Relaxed structures from a DFT study of Cl substituting for Co at the coincidence interface of B20 CoSi(001) with O-terminated α-quartz SiO2(0001)

They can include metastable forms and reference structures, such as a clean host or a free molecule. Learned potentials proposed many of the starting structures, and made any amorphous part.

A periodic cell (ClCo63Si64), relaxed in r2SCAN:
128
Lattice="0 8.7648 8.7648 8.7648 0 8.7648 8.7648 8.7648 0" pbc="T T T"
Co 4.82 4.871 0.547
Cl 1.103 0.723 0.643
Co 7.921 7.058 1.449
Co 3.558 2.705 1.454
Co 5.728 3.596 2.746
Co 5.721 7.969 2.738
Co 1.337 3.598 2.763
Si 4.868 5.741 2.785
Co 10.089 7.94 2.813
Si 9.208 10.204 2.981
Si 3.496 3.551 3.616
Co 2.627 5.772 3.648
Co 7.006 5.781 3.645
Si 7.877 7.936 3.591
Co 2.644 1.389 3.683
Co 6.992 10.162 3.655
Co 4.816 0.486 4.943
Co 0.426 4.865 4.928
Co 4.819 4.869 4.933
Co 9.196 4.859 4.944
Co 4.815 9.247 4.924
Si 5.686 2.727 4.987
Si 5.684 7.103 4.969
Si 10.056 7.084 5
Co 9.196 9.235 4.99
Si 10.075 11.495 5.013
Co 3.541 2.674 5.846
Co 7.894 2.698 5.809
Si 2.669 4.907 5.796
Si 7.046 4.916 5.801
Co 3.536 7.041 5.827
Co 7.909 7.057 5.845
Si 7.043 9.291 5.801
Si 11.441 9.288 5.827
Co 7.91 11.438 5.841
Co 12.297 7.043 5.865
Co 5.735 3.577 7.134
Co 10.083 3.578 7.122
Co 1.341 7.925 7.075
Co 5.723 7.963 7.116
Co 10.11 7.961 7.135
Co 14.502 7.973 7.127
Si 4.862 10.106 7.149
Co 5.721 12.345 7.116
Co 10.11 12.343 7.128
Si 4.863 5.726 7.165
Si 9.231 5.738 7.165
Si 9.24 10.114 7.18
Si 13.633 10.116 7.173
Si 9.228 14.47 7.158
Co 7.046 1.374 8.036
Si 7.885 3.512 8.013
Co 2.632 5.753 8.017
Co 6.998 5.776 8.036
Co 11.383 5.773 8.039
Si 3.495 7.909 7.967
Si 7.866 7.921 7.99
Si 12.257 7.92 7.995
Co 2.578 10.16 7.972
Co 7.003 10.159 8.028
Co 11.394 10.157 8.04
Si 7.863 12.295 7.98
Si 12.261 12.298 7.99
Co 7.006 14.536 8.037
Co 4.8 4.873 9.318
Co 9.165 4.943 9.321
Co 4.845 9.247 9.287
Co 9.193 9.248 9.312
Co 13.578 9.252 9.306
Co 9.18 13.586 9.316
Si 10.014 15.728 9.346
Si 10.15 2.99 9.359
Si 5.676 7.095 9.358
Si 10.062 7.118 9.358
Si 14.444 7.104 9.351
Si 5.691 11.494 9.351
Si 10.064 11.469 9.36
Si 14.457 11.488 9.365
Si 15.811 9.266 10.144
Si 7.024 4.924 10.184
Si 11.457 4.959 10.21
Co 3.496 7.051 10.216
Co 7.9 7.068 10.229
Co 12.305 7.071 10.225
Si 7.052 9.29 10.178
Si 11.435 9.295 10.179
Co 7.914 11.435 10.225
Co 12.301 11.437 10.221
Si 7.045 13.667 10.177
Si 11.426 13.653 10.181
Co 7.901 2.702 10.26
Si 2.985 9.247 10.425
Co 5.702 7.973 11.507
Co 10.111 7.969 11.497
Si 9.245 10.113 11.533
Si 13.625 10.114 11.539
Co 10.101 12.343 11.503
Co 14.471 12.36 11.514
Si 9.23 5.75 11.559
Si 4.928 10.17 11.59
Si 9.232 14.487 11.568
Si 13.605 14.5 11.552
Co 6.984 5.787 12.417
Si 7.854 7.918 12.361
Si 12.257 7.921 12.366
Co 7.021 10.162 12.415
Co 11.388 10.156 12.41
Si 7.873 12.314 12.364
Si 12.25 12.297 12.371
Si 16.601 12.34 12.384
Co 11.384 14.519 12.431
Si 12.256 16.634 12.442
Co 9.193 9.228 13.65
Si 10.056 7.086 13.712
Si 10.059 11.483 13.725
Si 14.435 11.484 13.739
Co 13.568 13.629 13.7
Si 14.443 15.864 13.755
Si 7.041 9.28 14.54
Si 11.434 9.269 14.531
Co 7.913 7.046 14.597
Co 12.289 11.429 14.607
Si 11.429 13.663 14.574
Si 15.806 13.678 14.564
Si 9.184 10.075 15.776
Si 13.633 14.499 15.936
Si 12.269 12.319 16.732
Si 16.678 16.707 16.779

A periodic cell (ClCo80O84Si116), relaxed in r2SCAN with the first 53 atoms held:
281
Lattice="8.7644 0 0 -4.3822 17.5288 0 0.4487 0.4788 22.386" pbc="T T T"
Si 4.961 2.106 0.055
Si 5.24 7.024 0.192
Co 1.742 8.999 0.379
Si 0.798 11.449 0.407
Si 0.875 2.585 0.453
Si -3.545 15.672 0.505
Si 0.904 15.664 0.513
Co 1.72 0.313 0.612
Co 6.08 4.742 0.554
Co 1.71 4.808 0.555
Si 0.775 6.864 0.585
Co 6.117 9.206 0.722
Co 1.696 13.531 0.729
Co 6.09 0.322 0.773
Co -2.66 13.545 0.801
Si -0.496 4.602 1.247
Si 8.269 0.207 1.279
Si -0.508 8.976 1.32
Si 3.877 13.313 1.329
Si 3.868 0.141 1.441
Co 3.057 2.437 1.383
Si 3.843 4.599 1.356
Co -1.408 6.84 1.446
Co 3.075 6.915 1.446
Si 3.875 9.056 1.356
Co -1.292 11.284 1.366
Si -0.504 13.457 1.439
Co 7.423 2.461 1.516
Co 2.893 11.208 1.535
Co -1.381 15.606 1.588
Co 3.031 15.618 1.562
Si 5.923 9.866 20.24
Si 1.779 1.91 20.289
Si 1.935 6.838 20.293
Si 1.665 12.05 20.29
Si -2.712 14.77 20.303
Si 1.408 17.558 20.334
Si 5.902 5.007 20.362
O 5.599 11.293 20.96
O 2.257 5.487 21.055
O 2.32 0.68 21.152
O 5.605 1.396 21.216
O 0.958 2.953 21.24
O -2.026 13.551 21.185
O 5.63 6.295 21.336
O 5.339 15.816 21.296
O 1.158 16.252 21.252
O 1.503 8 21.426
O 6.083 8.739 21.401
O 1.635 10.843 21.438
O 1.351 13.187 21.415
O 6.093 3.86 21.544
Si -2.283 12.115 22.076
Co 0.838 1.566 2.69
Co 5.192 1.592 2.738
Si 1.707 3.798 2.689
Si 6.036 3.794 2.652
Co 0.836 5.944 2.707
Co 5.183 5.957 2.68
Si 1.687 8.206 2.686
Si 6.037 8.178 2.723
Co 0.754 10.292 2.69
Co 5.194 10.346 2.785
Si -2.736 12.52 2.777
Si 1.66 12.572 2.791
Co 0.802 14.732 2.842
Co 5.151 14.715 2.784
Si -2.72 16.948 2.792
Si 1.691 16.948 2.818
Si -1.334 5.956 3.519
Si 3.065 5.98 3.535
Si -1.359 10.363 3.538
Si 3.051 1.592 3.562
Si 7.446 1.592 3.575
Co -0.403 3.725 3.599
Co 3.936 3.718 3.602
Co -0.446 8.106 3.608
Co 3.936 8.127 3.628
Si 3.041 10.363 3.582
Si -1.353 14.742 3.647
Si 3.04 14.742 3.637
Co -0.464 12.489 3.667
Co 3.91 12.49 3.684
Co -0.45 16.886 3.705
Co 3.943 16.893 3.687
Si 5.269 2.409 4.941
Co 1.76 4.641 4.866
Co 6.126 4.636 4.853
Si 0.881 6.791 4.907
Si 5.252 6.777 4.905
Co 1.726 9.043 4.876
Co 6.094 9.034 4.887
Co -2.671 13.419 4.945
Co 1.734 0.284 4.955
Co 6.144 0.274 4.961
Si 0.873 2.402 4.969
Si 0.851 11.174 4.956
Si 5.236 11.182 4.984
Co 1.729 13.41 4.966
Si -3.54 15.572 5.021
Si 0.867 15.577 5.032
Si -0.497 4.62 5.697
Si 3.891 4.591 5.731
Co -1.379 6.841 5.748
Si -0.533 8.996 5.726
Si 3.866 0.228 5.843
Co 3.016 2.448 5.826
Co 7.417 2.456 5.815
Co 3.011 6.844 5.779
Si 3.862 8.99 5.757
Co -1.39 11.23 5.835
Co 2.964 11.233 5.846
Si -0.519 13.371 5.8
Si 3.862 13.367 5.823
Si 8.262 0.225 5.854
Co -1.404 15.644 5.858
Co 2.996 15.632 5.889
Co 0.838 5.936 7.037
Co 5.191 5.934 7.042
Co 5.22 1.556 7.072
Si 1.717 3.767 7.122
Si 1.691 8.146 7.122
Si 6.053 8.165 7.08
Co 0.806 10.254 7.057
Co 5.158 10.299 7.103
Co 0.811 14.684 7.12
Co 0.804 1.552 7.184
Si 6.089 3.752 7.157
Si -2.738 12.546 7.191
Co 5.142 14.731 7.17
Si 1.637 12.486 7.343
Si -2.727 16.927 7.269
Si 1.694 16.954 7.309
Co 3.941 3.742 7.932
Co -0.427 3.88 7.882
Si -1.302 6.035 7.895
Si 3.039 5.974 7.898
Co -0.453 8.117 7.923
Si 2.988 10.296 7.925
Si 2.925 14.636 7.942
Si -1.379 14.661 7.856
Si 3.194 1.616 8.037
Si 7.424 1.573 8
Co 3.893 8.094 8.02
Si -1.255 10.42 8.014
Co 3.896 12.481 8.012
Co -0.546 12.576 8.026
Co -0.412 16.825 8.099
Co 3.852 16.917 8.19
Co 1.712 4.68 9.24
Co 6.161 4.779 9.174
Co 6.138 9.059 9.163
Co 1.889 0.371 9.279
Si 5.315 6.851 9.301
Co -2.751 13.354 9.344
Si 0.678 2.555 9.39
Si 0.826 6.823 9.398
Co 1.765 8.917 9.378
Co 0.673 11.088 9.442
Si 5.23 11.11 9.434
Co 1.613 15.805 9.475
Co 5.903 0.635 9.551
Co 1.898 13.252 9.62
Si -2.711 15.674 9.735
Co 7.15 2.806 9.771
Co 3.957 14.921 9.808
Si 4.054 4.763 9.879
Co -0.553 14.764 9.874
Si -0.504 9.133 9.991
Co 2.928 11.058 9.979
Co -1.314 7.018 10.124
Si 4.02 9.031 10.143
Si -0.495 4.78 10.17
Co 2.977 6.712 10.209
Si -0.44 17.152 10.342
Si -0.889 12.503 10.368
Si 3.239 17.031 10.453
Si 4.075 12.869 10.627
Cl 1.61 1.629 11.111
Si 5.763 2.027 11.32
Si 1.633 14.586 11.324
Si 1.896 5.121 11.384
Si 1.593 10.002 11.407
O 4.032 8.064 11.572
O 4.395 2.773 11.881
O 0.216 4.97 11.886
O -1.23 12.113 11.947
O 3.811 17.453 11.93
O 7.13 6.808 11.98
O -0.842 17.093 11.972
O 0.159 14.76 12.101
O 0.127 9.922 12.203
O 4.331 12.723 12.252
O 2.568 4.455 12.696
O 2.547 14.63 12.682
O 6.54 1.765 12.758
O 2.483 9.72 12.771
Si -0.705 5.972 12.936
Si 3.6 8.597 13.072
Si -0.568 11.134 13.052
Si -0.413 15.962 13.063
Si 7.856 0.915 13.182
Si 3.695 3.403 13.205
Si 3.662 13.684 13.365
O 0.296 1.897 13.646
O 0.429 6.822 13.705
O 4.84 9.268 13.816
O 0.518 11.988 13.889
O 7.318 4.964 13.953
O 2.984 7.399 13.961
O -1.585 10.4 14.038
O 4.756 14.65 14.004
O -1.52 15.273 13.999
O 0.66 16.684 14.009
O 2.913 2.283 14.066
O 4.754 4.226 14.084
O 2.993 12.761 14.497
O 3.129 17.522 14.453
Si 1.473 2 14.765
Si 1.618 7.044 14.768
Si 6.025 9.628 14.839
Si 6.103 4.519 14.92
Si -2.69 14.637 14.911
Si 1.602 12.202 15.072
Si 1.757 17.031 15.135
O 1.551 0.574 15.496
O 6.548 8.257 15.524
O -2.395 13.133 15.454
O 1.855 5.707 15.618
O 6.515 3.166 15.695
O 1.205 8.258 15.743
O 1.168 3.175 15.832
O 1.943 10.793 15.759
O 2.117 15.68 15.924
O 5.812 5.726 15.956
O 5.52 10.65 15.983
O 5.584 0.687 16.091
O 1.024 13.265 16.153
O -2.963 15.548 16.2
Si 6.106 7.16 16.637
Si 5.886 12.095 16.613
Si 1.46 4.534 16.655
Si 1.476 9.551 16.66
Si -2.999 17.07 16.718
Si 5.99 2.095 16.795
Si 1.463 14.617 16.942
O 4.74 7.657 17.344
O 4.534 12.6 17.338
O 0.102 9.957 17.4
O 4.699 2.705 17.534
O 0.116 4.917 17.472
O 4.362 17.263 17.497
O 0.149 15.29 17.577
O 2.709 4.401 17.663
O 7.296 7.014 17.723
O 2.644 9.253 17.72
O -1.67 11.924 17.687
O -1.704 17.262 17.656
O 7.194 1.861 17.84
O 2.586 14.275 18.051
Si 3.835 8.438 18.426
Si -0.627 10.944 18.441
Si 3.785 3.579 18.537
Si -0.521 5.967 18.528
Si -0.668 16.354 18.489
Si 8.168 0.8 18.578
Si 3.789 13.331 18.568
O 0.699 1.554 19.134
O 0.351 17.43 19.127
O 4.749 9.511 19.218
O 0.472 11.845 19.224
O 4.742 4.633 19.334
O 0.663 6.767 19.269
O 4.906 14.181 19.343
O 3.213 7.395 19.471
O -1.423 10.007 19.489
O 3.076 12.23 19.537
O -1.499 15.441 19.516
O 3.048 2.63 19.581
O 7.302 5.18 19.591
O 2.911 17.579 19.717

A periodic cell (ClCo80O84Si116), relaxed in r2SCAN with the first 53 atoms held:
281
Lattice="8.7644 0 0 -4.3822 17.5288 0 0.4487 0.4788 22.386" pbc="T T T"
Si 4.961 2.106 0.055
Si 5.24 7.024 0.192
Co 1.742 8.999 0.379
Si 0.798 11.449 0.407
Si 0.875 2.585 0.453
Si -3.545 15.672 0.505
Si 0.904 15.664 0.513
Co 1.72 0.313 0.612
Co 6.08 4.742 0.554
Co 1.71 4.808 0.555
Si 0.775 6.864 0.585
Co 6.117 9.206 0.722
Co 1.696 13.531 0.729
Co 6.09 0.322 0.773
Co -2.66 13.545 0.801
Si -0.496 4.602 1.247
Si 8.269 0.207 1.279
Si -0.508 8.976 1.32
Si 3.877 13.313 1.329
Si 3.868 0.141 1.441
Co 3.057 2.437 1.383
Si 3.843 4.599 1.356
Co -1.408 6.84 1.446
Co 3.075 6.915 1.446
Si 3.875 9.056 1.356
Co -1.292 11.284 1.366
Si -0.504 13.457 1.439
Co 7.423 2.461 1.516
Co 2.893 11.208 1.535
Co -1.381 15.606 1.588
Co 3.031 15.618 1.562
Si 5.923 9.866 20.24
Si 1.779 1.91 20.289
Si 1.935 6.838 20.293
Si 1.665 12.05 20.29
Si -2.712 14.77 20.303
Si 1.408 17.558 20.334
Si 5.902 5.007 20.362
O 5.599 11.293 20.96
O 2.257 5.487 21.055
O 2.32 0.68 21.152
O 5.605 1.396 21.216
O 0.958 2.953 21.24
O -2.026 13.551 21.185
O 5.63 6.295 21.336
O 5.339 15.816 21.296
O 1.158 16.252 21.252
O 1.503 8 21.426
O 6.083 8.739 21.401
O 1.635 10.843 21.438
O 1.351 13.187 21.415
O 6.093 3.86 21.544
Si -2.283 12.115 22.076
Co 0.838 1.569 2.694
Co 5.195 1.592 2.744
Si 1.709 3.798 2.696
Si 6.04 3.794 2.66
Co 0.843 5.942 2.711
Co 5.189 5.953 2.686
Si 1.691 8.201 2.69
Si 6.043 8.174 2.726
Co 0.758 10.288 2.691
Co 5.2 10.342 2.786
Si -2.732 12.518 2.775
Si 1.662 12.571 2.79
Co 0.806 14.731 2.838
Co 5.151 14.716 2.782
Si 1.692 16.948 2.815
Si -2.722 16.951 2.789
Si -1.324 5.948 3.525
Si 3.07 5.975 3.542
Si -1.352 10.36 3.539
Si 3.056 1.596 3.567
Si 7.447 1.601 3.581
Co -0.403 3.726 3.608
Co 3.941 3.718 3.609
Co -0.439 8.099 3.615
Co 3.945 8.12 3.635
Si 3.049 10.359 3.581
Si -1.349 14.742 3.642
Si 3.041 14.744 3.635
Co -0.459 12.488 3.666
Co 3.915 12.489 3.682
Co -0.449 16.885 3.7
Co 3.944 16.898 3.689
Co 1.736 0.289 4.949
Co 6.142 0.276 4.949
Co 1.76 4.634 4.886
Co 6.148 4.627 4.873
Si 0.89 6.782 4.922
Si 5.267 6.766 4.914
Co 1.738 9.038 4.879
Co 6.107 9.028 4.891
Co -2.663 13.421 4.939
Si 0.88 2.405 4.972
Si 5.278 2.413 4.957
Si 0.86 11.173 4.952
Si 5.247 11.182 4.981
Co 1.734 13.408 4.962
Si -3.538 15.575 5.015
Si 0.87 15.577 5.025
Si 3.907 4.587 5.735
Si -0.521 8.996 5.727
Si 3.87 0.224 5.836
Co 3.032 2.432 5.847
Co 7.424 2.479 5.846
Si -0.484 4.593 5.752
Co -1.362 6.825 5.756
Co 3.029 6.839 5.785
Si 3.878 8.989 5.76
Co -1.379 11.234 5.832
Co 2.974 11.234 5.839
Si -0.513 13.377 5.8
Si 3.866 13.37 5.816
Si 8.233 0.237 5.864
Co -1.396 15.638 5.853
Co 2.997 15.639 5.884
Co 5.247 1.53 7.08
Co 0.77 1.552 7.143
Si 1.699 3.749 7.112
Co 0.837 5.911 7.072
Co 5.248 5.909 7.06
Si 1.718 8.148 7.121
Si 6.076 8.165 7.087
Co 0.828 10.257 7.053
Co 5.177 10.303 7.102
Co 0.82 14.692 7.114
Si 6.132 3.72 7.233
Si -2.727 12.557 7.188
Co 5.143 14.73 7.154
Si -2.721 16.938 7.213
Si 1.646 12.495 7.335
Si 1.702 16.965 7.305
Co 3.974 3.766 7.911
Si -1.281 6.037 7.889
Si 3.092 5.979 7.892
Co -0.429 8.13 7.914
Si 3.015 10.312 7.918
Si 2.941 14.649 7.94
Si -1.374 14.679 7.871
Co 3.932 8.088 8.03
Si -1.235 10.437 8.008
Co 3.903 12.491 8.002
Co -0.539 12.594 8.024
Si 3.265 1.593 8.098
Co -0.431 16.827 8.096
Si 7.367 1.608 8.173
Co -0.388 3.687 8.156
Co 3.891 16.936 8.178
Co 1.783 0.365 9.21
Co 1.801 4.711 9.229
Co 6.247 4.798 9.229
Co 6.161 9.08 9.164
Si 5.345 6.845 9.328
Co -2.753 13.391 9.337
Si 1.113 2.47 9.377
Si 0.919 6.915 9.398
Co 1.814 8.956 9.367
Co 0.69 11.113 9.43
Si 5.251 11.14 9.435
Co 1.614 15.88 9.396
Co 5.475 0.745 9.573
Co 1.88 13.292 9.604
Si -2.773 15.702 9.714
Co 3.893 14.979 9.838
Si 4.058 4.719 9.887
Co -0.563 14.883 9.91
Si -0.325 4.971 10.039
Si -0.475 9.172 9.985
Co 2.943 11.091 9.976
Co 3.253 2.591 10.118
Co -1.257 7.061 10.094
Si 4.05 9.062 10.142
Co 3.047 6.711 10.238
Si 3.075 17.3 10.267
Si -0.857 12.581 10.357
Si -0.811 17.295 10.419
Si 4.074 12.909 10.604
Cl 6.337 3.933 11.296
Si 1.666 14.672 11.282
Si 5.506 1.86 11.408
Si 1.985 5.119 11.403
Si 1.622 10.025 11.403
O 4.05 8.074 11.565
O 3.825 17.698 11.684
O 0.239 4.955 11.792
O -1.206 12.162 11.93
O 4.061 2.437 12.049
O 7.182 6.831 11.966
O 0.161 14.885 12.002
O -1.087 17.109 12.07
O 0.134 9.956 12.168
O 4.315 12.762 12.233
O 2.541 14.683 12.671
O 6.402 1.636 12.778
O 2.538 4.449 12.775
O 2.468 9.684 12.781
Si -0.661 5.964 12.897
Si -0.567 11.159 13.028
Si 7.827 0.907 13.086
Si 3.611 8.585 13.071
Si -0.471 15.978 13.057
Si 3.594 3.355 13.331
Si 3.648 13.715 13.351
O 0.25 1.9 13.591
O 0.51 6.778 13.649
O 4.846 9.28 13.8
O 0.514 12.001 13.88
O 4.81 4.133 14.027
O 7.36 4.99 13.957
O 3.035 7.377 13.977
O -1.587 10.412 14.005
O 4.762 14.657 13.996
O -1.477 15.176 14.015
O 0.622 16.708 13.972
O 2.824 2.341 14.299
O 3.153 17.398 14.283
O 2.978 12.785 14.478
Si 1.328 2.002 14.82
Si 1.653 7.015 14.76
Si 6.037 9.627 14.818
Si 6.128 4.52 14.896
Si -2.688 14.602 14.909
Si 1.781 17.011 15.048
Si 1.599 12.203 15.062
O -2.415 13.097 15.448
O 1.388 0.567 15.527
O 6.559 8.25 15.495
O 1.854 5.672 15.616
O 6.555 3.197 15.709
O 1.221 8.236 15.722
O 1.94 10.784 15.732
O 0.967 3.178 15.864
O 5.777 5.737 15.901
O 2.105 15.667 15.868
O 5.681 0.702 15.999
O 5.532 10.623 15.984
O 1.026 13.254 16.157
O -2.95 15.521 16.196
Si 6.099 7.158 16.608
Si 1.481 9.539 16.637
Si 5.885 12.068 16.617
Si 1.428 4.51 16.661
Si -3.017 17.034 16.735
Si 6.037 2.086 16.772
Si 1.474 14.619 16.918
O 4.74 7.66 17.324
O 4.538 12.571 17.347
O 0.109 9.941 17.388
O 4.741 2.657 17.537
O 0.131 4.939 17.514
O 2.719 4.311 17.604
O 0.17 15.291 17.574
O 4.373 17.172 17.572
O -1.68 17.257 17.608
O 7.282 7.002 17.7
O 2.651 9.251 17.7
O -1.661 11.909 17.68
O 7.237 1.821 17.811
O 2.613 14.287 18.014
Si 3.837 8.435 18.415
Si -0.619 10.928 18.434
Si 3.807 3.541 18.52
Si -0.528 5.992 18.542
Si -0.662 16.353 18.475
Si 8.184 0.769 18.593
Si 3.794 13.332 18.56
O 0.711 1.544 19.126
O 0.356 17.428 19.12
O 4.748 9.503 19.218
O 0.476 11.831 19.221
O 4.755 4.614 19.315
O 0.648 6.801 19.283
O 4.911 14.177 19.339
O 3.208 7.386 19.452
O -1.425 9.997 19.482
O 3.07 12.242 19.532
O -1.511 15.45 19.497
O 3.057 2.62 19.579
O 7.303 5.198 19.602
O 2.916 17.584 19.739

A periodic cell (ClCo80O84Si116), relaxed in r2SCAN with the first 53 atoms held:
281
Lattice="8.7644 0 0 -4.3822 17.5288 0 0.4487 0.4788 22.386" pbc="T T T"
Si 4.961 2.106 0.055
Si 5.24 7.024 0.192
Co 1.742 8.999 0.379
Si 0.798 11.449 0.407
Si 0.875 2.585 0.453
Si -3.545 15.672 0.505
Si 0.904 15.664 0.513
Co 1.72 0.313 0.612
Co 6.08 4.742 0.554
Co 1.71 4.808 0.555
Si 0.775 6.864 0.585
Co 6.117 9.206 0.722
Co 1.696 13.531 0.729
Co 6.09 0.322 0.773
Co -2.66 13.545 0.801
Si -0.496 4.602 1.247
Si 8.269 0.207 1.279
Si -0.508 8.976 1.32
Si 3.877 13.313 1.329
Si 3.868 0.141 1.441
Co 3.057 2.437 1.383
Si 3.843 4.599 1.356
Co -1.408 6.84 1.446
Co 3.075 6.915 1.446
Si 3.875 9.056 1.356
Co -1.292 11.284 1.366
Si -0.504 13.457 1.439
Co 7.423 2.461 1.516
Co 2.893 11.208 1.535
Co -1.381 15.606 1.588
Co 3.031 15.618 1.562
Si 5.923 9.866 20.24
Si 1.779 1.91 20.289
Si 1.935 6.838 20.293
Si 1.665 12.05 20.29
Si -2.712 14.77 20.303
Si 1.408 17.558 20.334
Si 5.902 5.007 20.362
O 5.599 11.293 20.96
O 2.257 5.487 21.055
O 2.32 0.68 21.152
O 5.605 1.396 21.216
O 0.958 2.953 21.24
O -2.026 13.551 21.185
O 5.63 6.295 21.336
O 5.339 15.816 21.296
O 1.158 16.252 21.252
O 1.503 8 21.426
O 6.083 8.739 21.401
O 1.635 10.843 21.438
O 1.351 13.187 21.415
O 6.093 3.86 21.544
Si -2.283 12.115 22.076
Si 6.036 3.796 2.649
Co 0.837 1.569 2.683
Co 5.194 1.591 2.731
Si 1.707 3.802 2.684
Co 0.838 5.947 2.707
Co 5.183 5.957 2.681
Si 1.689 8.206 2.689
Si 6.041 8.18 2.728
Co 0.756 10.292 2.697
Co 5.199 10.347 2.792
Si -2.729 12.522 2.788
Si 1.667 12.572 2.801
Co 5.155 14.711 2.79
Si -2.723 16.943 2.781
Si 1.689 16.938 2.815
Co 0.811 14.723 2.852
Si -1.331 5.956 3.521
Si 3.065 5.982 3.536
Si -1.353 10.367 3.548
Si 3.058 1.591 3.552
Si 7.444 1.589 3.565
Co -0.408 3.733 3.586
Co 3.935 3.719 3.596
Co -0.444 8.104 3.615
Co 3.94 8.124 3.633
Si 3.048 10.364 3.587
Si 3.044 14.737 3.65
Co -0.456 12.492 3.684
Co 3.917 12.492 3.703
Si -1.345 14.736 3.655
Co -0.441 16.868 3.703
Co 3.946 16.881 3.685
Co 6.128 4.633 4.849
Co 1.743 0.289 4.922
Co 6.136 0.259 4.947
Si 0.878 2.417 4.933
Si 5.263 2.405 4.926
Co 1.758 4.639 4.864
Si 0.881 6.784 4.918
Si 5.255 6.771 4.911
Co 1.735 9.037 4.881
Co 6.101 9.032 4.897
Si 0.861 11.173 4.965
Si 5.249 11.184 5
Co -2.659 13.425 4.968
Co 1.739 13.411 4.995
Si -3.533 15.563 5.029
Si 0.879 15.559 5.069
Si -0.499 4.602 5.714
Si 3.89 4.586 5.725
Si -0.531 8.986 5.735
Si 3.881 0.222 5.82
Si 8.24 0.214 5.822
Co 3.026 2.439 5.827
Co 7.395 2.469 5.784
Co -1.376 6.824 5.756
Co 3.017 6.831 5.789
Si 3.873 8.981 5.765
Si -0.499 13.387 5.831
Co -1.379 11.238 5.858
Co 2.979 11.23 5.855
Si 3.865 13.372 5.861
Co -1.375 15.634 5.886
Co 3.01 15.614 5.931
Co 5.204 5.91 7.049
Co 5.223 1.524 7.053
Co 0.75 1.573 7.065
Si 1.698 3.749 7.11
Co 0.832 5.904 7.051
Si 1.692 8.12 7.126
Si 6.057 8.144 7.087
Co 0.82 10.239 7.054
Co 5.172 10.293 7.121
Si -2.674 17.037 7.13
Si 6.096 3.738 7.157
Si -2.713 12.548 7.231
Co 0.859 14.669 7.216
Co 5.186 14.733 7.211
Si 1.678 16.957 7.318
Si 1.676 12.477 7.366
Co -0.422 3.78 7.938
Co 3.957 3.76 7.911
Si 3.049 5.946 7.919
Si 7.466 5.991 7.906
Co -0.45 8.086 7.925
Si 2.997 10.26 7.909
Si -1.364 14.696 7.928
Si 7.396 1.552 7.969
Co 3.901 8.061 8.027
Si -1.234 10.408 8.024
Co -0.516 12.587 8.023
Si 3.216 1.631 8.063
Co 3.924 12.48 8.054
Si 3.08 14.71 8.11
Co -0.473 16.845 8.206
Co 3.924 16.895 8.162
Co 1.715 0.467 9.164
Co 1.705 4.657 9.246
Co 6.172 4.726 9.188
Co 6.136 9.032 9.163
Si 5.306 6.796 9.317
Si -3.123 15.866 9.267
Si 0.825 6.788 9.411
Co 1.751 8.878 9.378
Co -2.741 13.352 9.419
Co 1.723 15.972 9.401
Si 0.766 2.47 9.506
Co 0.654 11.057 9.458
Si 5.242 11.086 9.46
Co 5.396 0.875 9.575
Co 1.964 13.383 9.552
Co 7.185 2.662 9.841
Co -0.218 14.471 9.765
Si 4.045 4.686 9.919
Co 2.899 11.006 9.941
Si -0.514 9.098 9.982
Co 3.071 2.557 10.104
Co -1.321 6.982 10.12
Si 4.012 9.006 10.136
Si -0.504 4.727 10.156
Co 2.984 6.674 10.215
Si 3.09 17.639 10.18
Si -0.895 12.395 10.388
Si 3.922 12.844 10.486
Si -0.913 17.75 10.472
Cl -3.125 14.959 11.18
Si 1.675 14.801 11.258
Si 5.664 2.127 11.371
Si 1.904 5.089 11.401
Si 1.548 9.975 11.403
O 4.032 8.057 11.574
O 3.782 17.685 11.695
O 0.207 4.938 11.875
O 0.143 14.96 11.934
O 4.241 2.745 11.995
O 7.125 6.784 11.977
O -1.267 12.086 11.979
O -1.155 17.17 12.013
O 4.173 12.767 12.116
O 0.113 9.896 12.248
O 2.553 14.757 12.637
O 2.482 9.726 12.747
O 6.495 1.866 12.776
O 2.517 4.511 12.793
Si -0.701 5.953 12.925
Si -0.505 16.042 12.986
Si 7.843 0.985 13.062
Si 3.589 8.599 13.066
Si -0.591 11.11 13.078
Si 3.622 3.462 13.331
Si 3.603 13.716 13.295
O 0.321 1.909 13.557
O 0.43 6.808 13.694
O 4.818 9.273 13.829
O 0.474 11.99 13.907
O 0.591 16.785 13.895
O 7.321 4.962 13.958
O 2.975 7.402 13.957
O 4.771 14.572 13.963
O -1.494 15.222 13.963
O 4.756 4.256 14.121
O -1.604 10.386 14.069
O 2.881 2.335 14.198
O 3.106 17.498 14.267
O 2.934 12.787 14.417
Si 1.397 2.016 14.777
Si 1.611 7.04 14.764
Si 6.121 4.529 14.944
Si 6 9.62 14.858
Si -2.678 14.604 14.876
Si 1.736 17.053 15.002
Si 1.583 12.205 15.059
O 1.448 0.59 15.504
O 6.533 8.25 15.533
O -2.375 13.114 15.451
O 1.848 5.705 15.622
O 6.535 3.175 15.704
O 1.201 8.261 15.734
O 1.956 10.798 15.737
O 1.044 3.193 15.826
O 2.055 15.684 15.789
O 5.624 0.698 16.006
O 5.832 5.724 15.989
O 5.5 10.643 16.003
O -2.971 15.545 16.139
O 1.035 13.263 16.158
Si 1.478 9.56 16.645
Si 5.886 12.092 16.615
Si 1.434 4.529 16.653
Si 6.104 7.166 16.659
Si -3.011 17.05 16.705
Si 6.009 2.077 16.775
Si 1.474 14.649 16.885
O 4.535 12.619 17.322
O 4.731 7.659 17.35
O 0.105 9.973 17.384
O 4.72 2.669 17.536
O 0.116 4.939 17.49
O 4.373 17.201 17.532
O 2.71 4.344 17.621
O 0.175 15.307 17.563
O -1.69 17.245 17.606
O 7.291 7.037 17.749
O 2.641 9.26 17.712
O -1.677 11.924 17.694
O 7.212 1.814 17.811
O 2.631 14.345 17.973
Si 3.827 8.446 18.428
Si -0.629 10.943 18.44
Si 3.796 3.557 18.523
Si -0.526 5.985 18.543
Si 3.786 13.367 18.539
Si -0.664 16.354 18.474
Si 8.178 0.771 18.581
O 0.703 1.542 19.13
O 0.347 17.432 19.126
O 4.74 9.517 19.224
O 0.463 11.838 19.235
O 4.75 4.62 19.32
O 0.659 6.784 19.278
O 4.905 14.188 19.34
O 3.209 7.396 19.467
O -1.428 9.995 19.478
O 3.049 12.273 19.5
O -1.506 15.442 19.495
O 3.049 2.627 19.578
O 7.304 5.185 19.599
O 2.913 17.574 19.726
